Relaxed point defects in Gd2Si2O7 (C2/m)

Each is one defect in a periodic cell, named by the atoms that it adds and removes. Nearby atoms may have rearranged, and its site needn't be the most stable one. Unless it was free, the lattice is the bulk crystal's, which may come from another functional.

One interstitial He atom (Gd2HeO7Si2), relaxed in r2SCAN with the lattice free:
12
Lattice="-0.9744 -0.0029 4.653 -2.5209 4.6271 -4.6421 -5.0376 0.0015 -9.2884" pbc="T T T"
Si -6.542 4.435 -12.022
Gd -5.112 2.656 -9.265
O -7.201 3.076 -8.23
O -4.537 4.438 -7.895
Si -3.684 4.434 -6.506
O -6.663 4.436 -5.981
O -3.998 3.077 -5.646
Gd -2.593 1.561 -4.621
O -4.702 1.117 -3.65
He -3.08 2.114 -2.297
O -3.081 4.477 -2.293
O -1.459 1.118 -0.94
